Relaxed structures: amorphous SiO2/HfO2 with an oxide layer of 75% Be and 25% Ba

Each slab has the added oxide between SiO2 below and HfO2 above. Learned potentials melted, quenched and relaxed it. DFT then relaxed only its middle, for up to 12 steps.

A slab (Ba2Be6Hf24O104Si24), relaxed in r2SCAN:
160
Lattice="10.5 0 0 0 10.5 0 0 0 28" pbc="T T F"
O 6.88 1.986 5.205
O 9.453 3.037 5.194
O 0.9 5.006 5.298
O 8.8 5.603 5.419
O 7.811 8.13 5.44
O 8.746 0.333 5.577
O 3.539 5.602 5.596
O 6.226 5.941 5.698
Si 8.409 1.913 5.78
Si 9.922 4.499 5.814
O 1.839 7.519 5.808
O 4.389 0.881 5.857
O 4.967 3.49 5.903
Si 7.684 6.596 6.041
Si 5.539 1.998 6.127
Si 2.026 5.938 6.061
O 10.185 8.838 6.127
O 2.057 10.131 6.109
Si 4.941 5.082 6.214
Si 8.664 9.329 6.188
Si 1.22 8.806 6.551
Si 3.386 0.126 6.898
O 8.416 2.32 7.351
O 10.035 4.465 7.443
O 3.985 9.291 7.584
O 5.978 1.661 7.673
O 1.813 5.718 7.662
O 7.998 6.759 7.655
O 8.048 9.364 7.708
O 4.933 5.23 7.818
O 3.024 1.074 8.142
O 1.68 3.224 8.24
O 1.264 8.725 8.173
Si 0.859 4.606 8.357
O 5.887 7.891 8.367
Si 7.259 2.281 8.467
Si 7.469 8.053 8.507
Si 4.512 8.521 8.885
Si 2.77 2.372 9.041
O 6.726 3.697 9.044
Si 5.237 4.355 9.141
O 10.314 0.176 9.27
O 4.138 3.175 9.285
O 3.678 7.289 9.573
Si 0.81 9.398 9.559
O 7.945 1.47 9.68
O 0.579 5.006 9.871
O 7.871 8.03 10.043
O 4.59 9.514 10.178
Si 9.289 0.873 10.307
O 10.432 8.344 10.423
O 2.046 9.912 10.434
O 2.116 2.044 10.466
O 5.14 5.276 10.452
Si 4.124 6.47 10.938
Si 8.973 8.489 11.116
O 10.086 1.914 11.25
Si 3.422 9.869 11.292
O 8.756 10.161 11.316
Si 1.171 5.252 11.354
O 2.736 5.7 11.409
Si 1.121 2.252 11.709
O 4.082 0.748 11.869
O 1.215 3.819 12.136
O 4.831 7.217 12.142
O 0.156 6.128 12.159
O 6.699 0.906 12.36
O 8.71 7.906 12.549
Be 7.899 0.079 12.642
O 3.088 8.958 12.601
Si 5.271 0.653 12.986
O 1.665 1.543 13.015
Be 4.482 8.208 13.341
O 0.486 9.382 13.431
Hf 10.268 7.267 13.706
Ba 3.472 3.827 13.791
Be 2.007 8.876 13.828
O 5.077 9.769 13.861
O 8.457 10.398 13.997
O 1.753 7.3 14.093
O 4.92 1.757 14.159
Be 1.321 1.434 14.479
Si 9.947 10.072 14.506
O 4.367 7.31 14.773
Be 2.896 6.774 14.882
O 10.446 1.04 14.971
O 9.676 6.123 15.168
O 2.604 9.442 15.341
Hf 4.053 0.364 15.505
O 2.483 1.837 15.454
O 9.834 8.768 15.505
Ba 7.772 2.089 15.594
O 2.979 5.51 15.768
O 5.785 0.408 16.491
O 5.45 4.553 16.621
Hf 4.925 6.517 16.569
Hf 9.89 7.176 16.818
O 6.697 7.214 16.931
O 0.754 3.655 17.025
O 1.345 7.151 17.085
O 0.74 0.108 17.181
Hf 1.834 1.871 17.447
O 3.317 0.358 17.515
Hf 2.201 9.066 17.455
Hf 2.112 5.104 17.591
O 8.308 3.204 17.686
O 3.923 8.029 17.931
O 8.121 0.504 17.995
O 3.21 3.289 17.997
O 9.009 5.846 18.086
O 9.035 8.505 18.19
Hf 6.248 0.227 18.365
Hf 5.138 3.907 18.48
Hf 9.805 3.885 18.548
O 3.871 5.708 18.515
Hf 9.901 10.364 18.621
Hf 7.536 7.158 18.706
O 0.435 1.931 19.012
O 5.874 2.081 19.033
O 0.892 5.301 19.111
O 6.309 5.515 19.15
O 6.346 8.863 19.14
O 1.034 9.081 19.112
Be 4.095 7.103 19.207
O 4.698 0.218 20.727
O 9.947 0.216 20.723
O 4.697 3.715 20.727
O 9.946 3.711 20.719
O 4.697 7.216 20.726
O 9.945 7.214 20.719
O 1.978 0.214 20.918
O 7.228 0.22 20.921
O 1.977 3.717 20.914
O 7.226 3.718 20.921
O 1.976 7.215 20.919
O 7.226 7.219 20.926
Hf 0.862 1.965 21.2
Hf 6.112 1.968 21.21
Hf 0.864 5.464 21.201
Hf 6.114 5.468 21.211
Hf 0.864 8.965 21.203
Hf 6.115 8.969 21.209
Hf 3.45 0.215 22.31
Hf 8.701 0.217 22.31
Hf 3.448 3.715 22.31
Hf 8.702 3.715 22.308
Hf 3.45 7.214 22.311
Hf 8.704 7.216 22.311
O 2.305 1.968 22.726
O 4.748 1.965 22.687
O 7.556 1.969 22.735
O 10 1.966 22.679
O 2.305 5.465 22.731
O 4.748 5.467 22.686
O 7.559 5.466 22.737
O 10 5.463 22.676
O 2.306 8.966 22.733
O 4.748 8.965 22.683
O 7.558 8.972 22.736
O 10 8.961 22.679

A slab (Ba2Be6Hf24O104Si24), relaxed in r2SCAN:
160
Lattice="10.5 0 0 0 10.5 0 0 0 29" pbc="T T F"
O 8.882 0.385 5.444
O 0.942 1.291 5.538
O 3.593 0.827 5.671
O 0.524 9.231 5.667
O 6.196 0.616 5.757
O 0.556 6.672 5.899
Si 10.387 0.167 6.024
O 7.774 2.646 6.237
O 2.601 3.229 6.18
Si 7.65 1.052 6.29
Si 2.325 1.642 6.28
O 9.667 4.363 6.396
O 2.803 8.039 6.403
Si 1.197 8.036 6.519
O 5.389 7.23 6.586
Si 4.857 0.524 6.655
O 7.023 5.058 6.66
Si 8.195 3.984 7.016
O 4.294 5.002 6.991
Si 0.125 5.529 6.965
Si 5.708 5.776 7.248
Si 4.173 8.086 7.264
Si 2.924 4.26 7.395
O 4.696 9.592 7.356
O 10.269 0.291 7.635
O 1.544 5.079 7.625
O 7.701 0.554 7.842
O 2.305 1.253 7.884
O 4.858 1.587 7.913
O 9.619 6.216 8.059
O 0.794 8.129 8.117
O 8.791 8.791 8.539
Si 8.999 10.402 8.545
O 8.339 3.732 8.613
Si 3.509 1.893 8.79
O 3.242 3.494 8.8
O 5.988 5.991 8.836
O 3.883 7.493 8.758
Si 9.894 7.629 8.795
Si 5.017 6.887 9.81
O 9.179 0.423 10.029
Ba 5.973 0.153 10.24
O 3.698 1.346 10.26
Si 8.25 3.678 10.254
O 9.991 7.367 10.381
O 5.908 7.944 10.603
O 1.185 1.336 10.737
O 9.52 2.834 10.809
O 6.876 3.06 10.817
O 8.544 5.172 10.78
O 4.068 6.042 10.835
Si 10.133 1.361 11.01
Be 2.553 1.553 11.306
Si 9.233 6.442 11.492
Be 7.008 8.225 11.735
Be 5.931 2.885 12.037
O 7.068 9.65 12.144
Si 3.418 6.407 12.246
O 8.021 7.178 12.232
O 2.624 7.815 12.258
O 9.845 0.737 12.469
O 4.89 3.933 12.537
O 10.343 5.96 12.584
O 2.994 2.189 12.67
O 2.38 5.128 12.726
O 4.022 10.118 12.693
O 5.873 1.489 12.77
Be 6.81 0.206 13.14
Si 3.465 3.645 13.199
Si 2.895 9.134 13.231
Be 4.367 1.035 13.309
O 4.572 6.516 13.406
O 1.567 10.023 13.371
Si 0.83 5.335 13.709
Si 0.073 10.485 13.687
O 0.309 3.893 14.158
O 9.731 9.221 14.238
Ba 7.436 5.544 14.33
O 8.033 2.91 14.404
O 7.216 0.19 14.626
O 3.171 3.926 14.726
O 3.299 8.425 14.675
Si 4.429 7.285 14.831
O 4.426 1.301 14.874
O 10.368 1.011 14.973
O 0.985 6.297 14.966
O 5.865 7.982 15.137
O 5.824 3.948 15.34
Hf 6.455 2.004 15.413
Hf 9.636 2.953 15.497
Hf 8.833 10.16 15.717
O 4.256 6.197 16.027
Hf 4.185 3.945 16.436
O 8.801 4.593 16.416
Be 0.847 6.5 16.47
O 8.199 1.48 16.631
O 7.833 8.603 16.644
Si 6.195 8.722 16.582
Hf 3.828 0.817 16.756
O 5.492 10.142 16.756
O 2.588 2.694 16.985
O 2.318 10.021 16.96
O 5.244 2.306 17.115
O 2.097 6.436 17.415
O 9.908 9.99 17.522
O 10.281 2.799 17.592
O 10.152 6.684 17.581
O 5.69 7.781 17.768
Hf 4.084 6.71 18.022
O 4.008 4.746 18.442
Hf 9.082 4.71 18.369
Hf 9.083 1.25 18.537
Hf 8.954 8.282 18.497
Hf 1.606 2.794 18.693
O 3.216 1.087 18.838
Hf 1.708 9.953 18.782
O 7.95 3.038 18.947
O 7.911 6.439 18.91
O 3.082 8.169 19.004
O 7.834 10.02 18.992
O 0.592 4.658 19.117
Hf 1.206 6.6 19.181
O 0.603 1.128 19.254
O 0.4 8.412 19.345
O 5.129 6.532 20.035
O 5.246 2.96 20.127
O 5.236 10.013 20.098
Hf 4.275 1.246 20.625
O 8.672 1.257 20.581
O 2.724 3.077 20.555
Hf 4.311 4.671 20.634
O 8.688 4.778 20.587
O 2.659 6.245 20.604
O 8.626 8.203 20.573
Hf 4.312 8.361 20.717
O 2.765 9.963 20.694
Hf 7.185 2.989 20.915
Hf 7.184 6.492 20.914
Hf 7.185 9.99 20.918
O 6.295 1.239 21.54
O 6.296 4.74 21.533
O 6.294 8.239 21.541
O 0.27 2.98 21.571
O 0.269 6.485 21.574
O 0.269 9.983 21.583
Hf 9.707 1.238 22.287
Hf 9.709 4.738 22.274
Hf 9.707 8.238 22.283
O 3.347 1.236 22.46
Hf 2.021 2.985 22.508
O 3.349 4.739 22.459
Hf 2.022 6.486 22.509
O 3.351 8.238 22.471
Hf 2.022 9.983 22.513
O 8.493 2.987 22.634
O 8.491 6.482 22.63
O 8.49 9.984 22.64
O 0.982 4.733 23.347
O 0.982 1.238 23.356
O 0.981 8.232 23.355

A slab (Ba2Be6Hf24O104Si24), relaxed in r2SCAN:
160
Lattice="10.5 0 0 0 10.5 0 0 0 28" pbc="T T F"
O 8.595 2.858 5.161
O 0.786 3.398 5.337
O 10.207 0.818 5.426
O 5.875 2.416 5.483
O 2.65 5.409 5.5
O 3.262 2.797 5.636
O 3.583 8.041 5.71
O 1.741 9.798 5.702
Si 10.053 2.413 5.764
O 4.184 0.282 5.922
Si 2.167 3.931 6.041
Si 7.246 3.088 6.063
O 9.866 8.601 6.12
Si 4.482 1.883 6.167
Si 0.245 10.005 6.236
O 7.181 4.684 6.345
O 5.073 6.066 6.274
Si 3.532 6.531 6.314
O 7.477 7.368 6.311
Si 3.209 9.513 6.297
Si 6.567 6.095 6.848
Si 8.673 8.107 7.144
O 10.048 2.59 7.374
O 7.49 2.323 7.472
O 2.063 4.099 7.675
O 4.572 2.184 7.756
O 2.935 6.519 7.834
O 0.291 10.341 7.826
O 3.147 9.309 7.899
O 8.343 9.506 7.939
Si 8.811 2.454 8.394
O 8.938 7.068 8.413
O 6.499 6.269 8.469
Si 2.335 5.307 8.746
Si 9.527 10.202 8.836
O 8.583 4.147 8.879
Si 8.065 5.733 9.067
Si 4.371 3.047 9.208
O 9.072 1.206 9.325
O 3.7 4.582 9.358
Si 2.641 9.466 9.436
O 1.155 5.678 9.748
O 1.626 0.216 9.829
O 5.749 3.049 10.002
O 3.267 2.249 10.105
O 1.968 8.12 10.051
O 9.758 9.465 10.252
O 3.784 10.084 10.465
O 8.2 5.9 10.67
Si 2.797 0.896 10.762
Si 1.304 6.882 10.822
O 7.789 0.329 11.383
Be 5.977 2.97 11.489
O 10.403 7.123 11.561
Si 8.9 9.663 11.611
O 8.067 8.212 11.761
Si 8.842 6.746 11.87
O 2.307 6.414 12.003
O 2.292 1.149 12.28
O 5.518 1.641 12.335
O 6.673 4.045 12.34
Si 6.507 0.358 12.371
O 5.811 9.446 12.36
O 4.284 4.882 12.74
Be 6.667 8.263 12.742
O 1.916 3.804 12.816
Si 2.745 5.2 13.007
O 6.161 6.755 13.011
O 9.65 9.905 13.006
Si 5.83 5.148 13.103
O 8.728 6.162 13.364
Si 2.196 2.29 13.456
O 7.133 0.722 13.913
O 7.527 8.603 14.226
O 3.575 2.273 14.28
Ba 2.1 8.514 14.281
O 0.947 2.015 14.411
O 2.466 5.828 14.458
Hf 5.244 1.318 14.694
Ba 9.635 4.025 14.689
O 6.152 4.999 14.735
O 4.364 9.858 14.666
Hf 8.697 10.147 14.842
Hf 7.28 6.791 14.944
O 0.288 10.026 15.337
Be 0.362 1.147 15.539
O 9.229 1.506 15.737
Be 2.517 4.975 15.758
Si 5.035 9.212 16.014
O 5.763 2.647 16.124
Be 5.504 4.321 16.072
O 5.843 7.758 16.145
O 8.651 6.181 16.188
O 5.987 0.007 16.325
O 1.126 4.604 16.333
O 3.908 4.676 16.379
O 8.708 9.294 16.778
O 1.342 7.971 17.033
O 3.8 8.861 16.96
O 0.749 1.193 17.171
Hf 0.297 9.549 17.329
O 8.776 3.806 17.384
O 6.165 5.296 17.386
O 3.695 1.158 17.539
Be 5.902 6.928 17.69
Hf 9.285 1.939 17.768
Hf 5.621 1.451 17.951
Hf 8.236 5.631 18.037
O 7.606 1.036 18.123
Hf 0.904 4.786 18.252
O 7.271 7.447 18.347
Hf 4.124 4.851 18.362
O 2.382 6.102 18.511
Hf 2.852 8.095 18.46
O 2.519 3.503 18.568
Hf 7.725 9.409 18.628
Hf 2.196 1.496 18.656
O 10.032 6.25 18.794
O 4.726 6.857 18.781
O 1.86 9.904 18.77
O 5.171 3.169 18.929
O 5.735 10.082 18.945
O 9.676 10.167 18.939
O 0.076 2.989 18.979
O 3.569 1.401 20.54
O 8.819 1.407 20.534
O 3.565 4.905 20.538
O 8.814 4.907 20.535
O 3.567 8.405 20.541
O 8.817 8.399 20.537
O 0.844 1.4 20.736
O 6.096 1.401 20.727
O 0.842 4.902 20.74
O 6.092 4.901 20.728
O 0.844 8.395 20.739
O 6.094 8.402 20.729
Hf 4.978 3.151 21.018
Hf 10.23 3.151 21.021
Hf 10.228 6.648 21.027
Hf 4.978 6.651 21.017
Hf 10.231 10.148 21.021
Hf 4.978 10.152 21.022
Hf 2.315 1.399 22.125
Hf 7.565 1.401 22.117
Hf 2.316 4.899 22.126
Hf 7.562 4.901 22.119
Hf 2.316 8.398 22.128
Hf 7.563 8.4 22.119
O 3.609 3.15 22.491
O 6.415 3.151 22.545
O 8.857 3.153 22.49
O 3.612 6.651 22.494
O 6.416 6.652 22.543
O 8.857 6.65 22.499
O 3.609 10.153 22.497
O 6.417 10.152 22.545
O 8.857 10.154 22.488
O 1.167 3.15 22.552
O 1.169 6.648 22.558
O 1.167 10.147 22.55

A slab (Ba2Be6Hf24O104Si24), relaxed in r2SCAN:
160
Lattice="10.5 0 0 0 10.5 0 0 0 28" pbc="T T F"
O 8.186 3.61 5.244
O 2.804 2.815 5.263
O 5.684 2.677 5.41
O 4.209 0.537 5.473
O 9.304 6.249 5.5
O 7.726 0.898 5.628
O 0.268 4.088 5.584
O 0.856 7.983 5.685
Si 4.201 2.12 5.836
Si 7.235 2.443 5.918
Si 9.264 4.665 5.917
O 8.827 8.846 5.927
O 6.186 9.282 5.906
O 3.549 8.567 5.993
Si 1.425 3.113 6.154
Si 9.853 7.605 6.237
Si 4.667 9.713 6.294
Si 7.643 9.903 6.319
O 0.707 1.694 6.548
Si 2.077 8.446 6.669
O 1.689 9.894 7.273
O 4.124 2.274 7.441
O 7.365 2.613 7.541
O 1.978 3.761 7.539
O 8.797 4.752 7.472
Si 0.971 0.713 7.831
O 2.145 7.383 7.902
O 10.065 7.369 7.863
O 4.688 10.034 7.883
O 7.71 10.076 7.93
Si 2.926 2.761 8.408
O 7.181 7.297 8.405
Si 7.881 3.848 8.458
O 10.11 0.345 8.594
O 1.993 1.491 8.838
Si 0.854 7.152 8.866
O 6.784 4.708 9.239
Si 8.672 10.374 9.179
O 0.675 5.59 9.399
Si 4.498 9.93 9.474
O 3.453 3.624 9.597
O 9.103 3.579 9.602
Si 7.292 6.316 9.567
O 5.082 0.904 9.979
O 5.095 8.531 10.029
Si 9.917 4.912 10.175
O 0.939 8.021 10.226
O 9.148 9.182 10.169
O 3.035 9.897 10.205
O 7.942 0.863 10.282
O 8.751 6.018 10.359
O 3.998 5.975 10.706
Si 3.711 4.415 10.948
O 6.441 6.544 10.978
Si 4.999 7.264 11.055
Si 10.476 9.005 11.065
Si 4.86 1.776 11.326
O 4.961 3.426 11.486
O 0.859 10.346 11.464
Si 2.502 10.448 11.634
O 10.363 4.528 11.708
Si 7.688 0.766 11.893
O 3.393 1.345 11.912
O 2.476 4.174 11.927
O 6.158 1.344 12.242
O 7.594 9.737 12.441
Ba 7.432 4.369 12.479
O 4.632 7.75 12.518
O 9.901 8.37 12.453
O 8.701 1.666 12.742
Si 1.064 3.995 12.694
O 2.866 9.656 12.988
O 0.712 2.525 13.19
Si 8.453 8.558 13.168
O 7.555 7.22 13.326
Be 3.486 8.293 13.296
Be 10.024 1.671 13.568
O 1.262 4.937 14.016
Ba 4.975 0.468 14.73
O 3.192 7.885 14.726
O 8.662 8.965 14.723
O 5.831 2.862 14.835
O 5.3 5.832 14.793
O 8.119 5.076 14.942
O 10.053 0.9 14.981
Hf 7.03 6.812 15.19
Be 9.855 9.854 15.243
Be 2.31 8.966 15.387
Be 4.247 7.012 15.48
O 0.731 8.958 15.529
Hf 1.749 4.704 15.881
Hf 5.244 4.17 16.002
O 0.186 3.411 16.25
O 3.297 3.356 16.25
O 5.47 7.919 16.197
O 3.114 9.93 16.373
O 3.325 6.064 16.503
Hf 9.125 4.738 16.594
O 0.358 6.067 16.551
O 8.509 6.972 16.718
Hf 10.079 1.543 16.887
O 8.329 2.822 16.901
O 9.366 9.942 16.948
Hf 10.356 7.981 17.022
O 6.668 5.339 17.161
Be 5.239 8.234 17.698
O 1.247 1.045 17.844
O 5.386 3.071 17.807
O 6.602 0.679 17.905
O 1.797 4.538 18.117
O 1.459 8.149 18.21
Hf 2.572 10.089 18.222
Hf 3.314 3.094 18.305
Hf 7.176 2.474 18.431
Hf 2.662 6.372 18.373
Hf 7.972 9.873 18.422
Hf 7.576 6.544 18.48
O 6.587 8.336 18.468
O 8.887 4.914 18.693
O 4 8.151 18.679
O 9 1.21 18.848
O 3.769 1.139 18.857
O 9.166 8.105 18.869
O 4.086 4.889 18.95
O 2.697 2.952 20.489
O 7.948 2.96 20.493
O 2.703 6.458 20.488
O 7.951 6.456 20.494
O 2.701 9.963 20.493
O 7.952 9.956 20.493
O 5.226 2.955 20.686
O 10.476 2.957 20.689
O 5.229 6.458 20.69
O 10.479 6.455 20.683
O 5.23 9.957 20.684
O 10.478 9.956 20.691
Hf 4.112 1.205 20.977
Hf 9.364 1.206 20.977
Hf 4.115 4.706 20.972
Hf 9.362 4.707 20.977
Hf 4.116 8.208 20.974
Hf 9.364 8.205 20.977
Hf 1.449 2.955 22.076
Hf 6.697 2.955 22.077
Hf 1.45 6.455 22.072
Hf 6.701 6.456 22.08
Hf 1.45 9.956 22.078
Hf 6.699 9.956 22.077
O 7.991 1.209 22.448
O 2.744 4.705 22.443
O 2.744 8.208 22.444
O 0.301 1.207 22.504
O 2.743 1.208 22.452
O 5.55 1.206 22.503
O 0.303 4.709 22.502
O 5.552 4.706 22.501
O 7.994 4.708 22.452
O 0.303 8.203 22.503
O 5.553 8.21 22.505
O 7.995 8.206 22.45

A slab (Ba2Be6Hf24O104Si24), relaxed in r2SCAN:
160
Lattice="10.5 0 0 0 10.5 0 0 0 28" pbc="T T F"
O 7.322 1.73 5.239
O 6.641 9.567 5.319
O 9.236 10.458 5.348
O 7.495 7.1 5.505
O 0.609 8.67 5.464
O 7.77 4.581 5.557
O 1.306 0.767 5.708
Si 7.697 0.242 5.792
O 10.034 6.24 5.771
O 4.83 7.526 5.907
O 2.22 6.694 5.965
Si 0.179 10.134 6.003
Si 7.357 3.101 6.146
Si 8.454 5.959 6.147
Si 6.352 8.117 6.051
O 3.028 2.708 6.178
O 4.219 4.967 6.267
Si 0.727 7.261 6.265
Si 3.73 6.478 6.532
O 5.844 3.1 6.763
Si 1.938 1.7 6.88
Si 4.263 3.494 6.934
O 8.655 2.882 7.075
O 7.672 0.173 7.426
O 6.643 8.289 7.634
O 0.143 10.117 7.633
O 0.671 2.4 7.681
O 8.443 6.073 7.781
O 0.541 7.594 7.866
O 2.887 0.908 7.966
O 3.634 6.554 8.129
Si 9.725 2.888 8.262
Si 7.491 9.409 8.435
O 3.903 3.24 8.527
Si 0.024 8.908 8.714
O 10.012 4.357 8.897
O 8.925 8.861 9.004
Si 8.888 5.469 9.183
Si 3.536 1.797 9.262
O 9.253 2.031 9.523
Si 3.886 7.084 9.594
O 4.978 1.176 9.771
O 3.534 8.686 9.807
O 6.707 9.768 9.799
O 7.496 5.147 10.039
O 5.307 6.608 10.119
O 0.843 8.985 10.079
O 9.708 6.489 10.165
O 2.559 6.657 10.531
O 2.686 2.128 10.563
Si 6.14 0.521 10.667
Si 2.182 8.283 10.653
Be 8.77 2.055 10.95
Si 6.507 6.054 11.043
O 7.368 1.407 11.198
O 7.562 7.3 11.44
Si 9.001 6.559 11.602
O 5.571 10.361 12.108
Ba 3.207 3.818 12.229
O 2.067 8.666 12.189
O 9.684 2.137 12.279
O 8.731 5.139 12.406
O 5.885 5.415 12.372
O 10.065 7.06 12.741
Ba 8.782 10.011 12.732
O 4.193 7.644 13.435
Si 10.383 2.697 13.616
O 0.333 4.332 13.589
Si 9.794 5.588 13.582
Si 2.683 8.107 13.564
Si 5.44 0.352 13.653
O 4.204 1.423 13.779
O 1.374 2.006 13.836
Be 5.98 6.021 13.847
O 6.88 0.801 14.217
O 1.854 6.801 14.161
O 6.782 7.419 14.234
Be 5.432 8.185 14.157
O 2.227 9.36 14.503
Hf 2.588 0.742 14.716
O 4.996 9.613 14.671
O 9.544 2.384 14.937
O 5.184 5.504 15.039
O 9.173 6.032 14.982
O 9.027 8.944 15.005
Be 8.172 7.569 15.097
Be 7.017 0.621 15.702
Si 1.973 6.558 15.743
O 2.542 5.105 16.151
O 3.086 7.561 16.465
O 3.126 0.561 16.593
O 8.29 0.628 16.607
O 0.667 7.054 16.601
O 5.856 0.393 16.719
O 0.389 0.546 16.727
O 8.189 4.04 16.772
Hf 4.51 5.783 16.797
O 8.366 7.476 16.811
O 0.25 4.062 16.885
O 5.576 7.658 16.855
Hf 9.462 9.423 16.887
Hf 9.537 2.385 16.968
Hf 4.462 9.378 17.012
Hf 9.419 5.671 17.104
O 5.1 3.864 17.203
Be 4.392 2.723 17.944
Hf 1.739 0.658 18.229
O 2.875 2.537 18.209
Hf 6.862 4.017 18.322
Hf 1.689 4.223 18.284
Hf 6.958 7.528 18.342
Hf 6.983 0.571 18.399
Hf 1.773 7.594 18.4
O 2.897 9.327 18.397
O 8.097 9.348 18.438
O 8.081 2.287 18.527
O 2.873 5.859 18.534
O 8.062 5.753 18.616
O 0.327 9.162 18.603
O 0.357 2.237 18.728
O 5.609 5.849 18.704
O 5.513 2.151 18.841
O 0.278 5.847 18.789
O 5.545 9.354 18.778
O 1.455 0.539 20.443
O 6.704 0.539 20.432
O 1.453 4.037 20.439
O 6.702 4.042 20.433
O 1.455 7.543 20.438
O 6.703 7.538 20.431
O 4.176 0.542 20.625
O 9.429 0.54 20.633
O 4.173 4.04 20.624
O 9.427 4.041 20.632
O 4.177 7.54 20.632
O 9.425 7.543 20.627
Hf 0.044 2.291 20.924
Hf 5.292 2.292 20.912
Hf 0.04 5.793 20.918
Hf 5.29 5.789 20.914
Hf 0.045 9.29 20.923
Hf 5.293 9.292 20.912
Hf 2.711 0.539 22.024
Hf 7.956 0.538 22.019
Hf 2.706 4.038 22.022
Hf 7.953 4.04 22.019
Hf 2.706 7.54 22.023
Hf 7.953 7.539 22.017
O 1.412 2.291 22.4
O 3.856 2.29 22.441
O 6.66 2.293 22.386
O 9.101 2.29 22.445
O 1.409 5.794 22.391
O 3.851 5.786 22.443
O 6.656 5.791 22.389
O 9.099 5.792 22.442
O 1.414 9.289 22.398
O 3.857 9.293 22.442
O 6.661 9.291 22.387
O 9.102 9.288 22.445

A slab (Ba2Be6Hf24O104Si24), relaxed in r2SCAN:
160
Lattice="10.5 0 0 0 10.5 0 0 0 28" pbc="T T F"
O 9.89 1.242 5.139
O 2.17 0.05 5.179
O 4.675 0.869 5.205
O 7.197 1.579 5.381
O 4.207 8.718 5.541
O 5.341 3.475 5.66
Si 0.76 0.581 5.832
Si 3.661 10.243 5.809
Si 5.706 1.906 5.924
O 4.379 6.017 5.918
O 2.787 3.875 6.021
Si 8.631 1.666 6.132
Si 4.265 4.461 6.373
Si 4.683 7.5 6.531
O 0.191 9.733 6.538
O 8.65 3.185 6.721
O 0.354 4.46 6.689
O 1.183 1.843 6.757
O 6.298 7.531 6.793
Si 1.56 3.396 6.968
O 8.454 5.859 7.096
Si 9.352 4.511 7.325
O 8.646 0.603 7.374
O 3.704 10.429 7.434
O 5.608 1.663 7.541
Si 7.62 7.162 7.68
O 8.622 8.437 7.677
Si 9.533 9.768 7.681
O 3.813 7.754 7.887
O 4.452 4.374 7.998
Si 4.726 0.668 8.464
O 2.054 3.38 8.514
O 9.582 4.357 8.921
Si 3.199 4.346 9.072
O 2.502 5.802 9.092
O 7.189 6.751 9.154
O 5.635 10.038 9.225
O 10.113 10.044 9.182
Si 3.348 7.154 9.284
O 4.174 1.625 9.623
O 4.675 6.8 10.078
O 2.392 8.061 10.233
O 10.216 2.024 10.263
Si 9.707 3.552 10.312
Si 0.228 0.415 10.449
O 1.821 0.369 10.429
Si 6.231 6.918 10.424
O 3.546 3.885 10.58
Si 5.638 9.733 10.841
Si 4.472 2.56 10.9
O 5.965 3.117 10.997
O 8.309 3.559 11.12
O 6.469 8.36 11.087
Be 2.603 9.817 11.167
O 0.131 4.452 11.329
O 6.479 5.661 11.346
O 4.114 9.766 11.378
O 0.345 7.022 11.571
Si 6.931 4.182 11.715
Si 1.854 7.551 11.718
O 6.164 0.352 11.851
O 10.216 10.429 11.907
O 4.081 1.915 12.303
Si 10.197 5.731 12.297
O 1.906 8.975 12.449
O 2.774 6.463 12.453
Be 4.646 0.427 12.588
O 8.676 5.904 12.624
Ba 8.232 1.214 12.857
Ba 1.945 3.232 12.971
O 6.91 4.181 13.349
O 0.49 5.372 13.677
O 3.927 4.648 13.821
Be 7.701 5.572 13.752
O 1.573 1.039 13.892
Si 3.562 6.215 13.903
Hf 0.695 9.826 13.914
O 4.215 10.436 13.98
O 4.608 7.376 14.176
O 9.313 9.975 14.465
Be 2.976 0.741 14.656
O 6.735 1.833 14.768
O 10.48 7.673 14.829
Hf 5.297 3.304 14.854
O 7.703 6.42 15.037
Si 0.708 6.242 15.069
O 2.375 6.486 15.107
O 6.655 9.347 15.108
O 3.659 2.104 15.346
Hf 4.681 9.047 15.34
O 2.314 9.738 15.419
Hf 8.43 8.544 15.61
O 5.637 5.036 15.679
O 0.527 5.109 16.21
Si 6.851 5.854 16.363
Hf 6.862 0.815 16.475
O 5.047 0.117 16.736
O 5.686 2.802 16.85
Be 2.597 6.961 16.78
O 0.253 0.217 16.935
O 3.635 8.11 16.956
O 6.148 7.141 17.073
O 8.222 9.951 17.072
O 8.813 7.361 17.204
O 7.62 4.794 17.324
O 1.177 7.5 17.309
Hf 1.675 9.518 17.344
Hf 3.955 1.788 17.494
O 2.389 2.888 17.719
O 3.062 5.807 17.789
Hf 1.521 4.558 17.86
O 7.881 1.835 18.034
O 3.007 0.129 18.328
Hf 9.501 0.535 18.517
Hf 6.688 3.504 18.549
Hf 4.713 7.022 18.464
Hf 10.058 7.23 18.581
O 0.116 9.118 19.03
O 0.102 1.93 19.115
O 5.268 1.996 19.073
O 5.593 5.267 19.064
O 0.213 5.401 19.077
O 5.044 8.914 19.136
Be 4.085 10.1 19.275
O 4.061 0.145 20.719
O 9.311 0.143 20.713
O 4.07 3.639 20.718
O 9.321 3.632 20.714
O 4.063 7.148 20.722
O 9.315 7.142 20.715
O 1.339 0.143 20.913
O 6.589 0.141 20.915
O 1.348 3.64 20.906
O 6.598 3.64 20.906
O 1.341 7.142 20.913
O 6.59 7.143 20.916
Hf 0.227 1.892 21.198
Hf 5.476 1.892 21.201
Hf 0.232 5.388 21.197
Hf 5.481 5.389 21.203
Hf 0.226 8.893 21.199
Hf 5.474 8.893 21.207
Hf 2.81 0.143 22.303
Hf 8.062 0.141 22.299
Hf 2.814 3.64 22.301
Hf 8.065 3.637 22.297
Hf 2.812 7.142 22.304
Hf 8.065 7.14 22.3
O 1.662 1.895 22.728
O 4.105 1.892 22.676
O 6.915 1.893 22.727
O 9.355 1.887 22.672
O 1.668 5.389 22.727
O 4.109 5.391 22.672
O 6.92 5.388 22.727
O 9.359 5.386 22.665
O 1.663 8.892 22.727
O 4.103 8.897 22.679
O 6.915 8.891 22.73
O 9.355 8.892 22.67
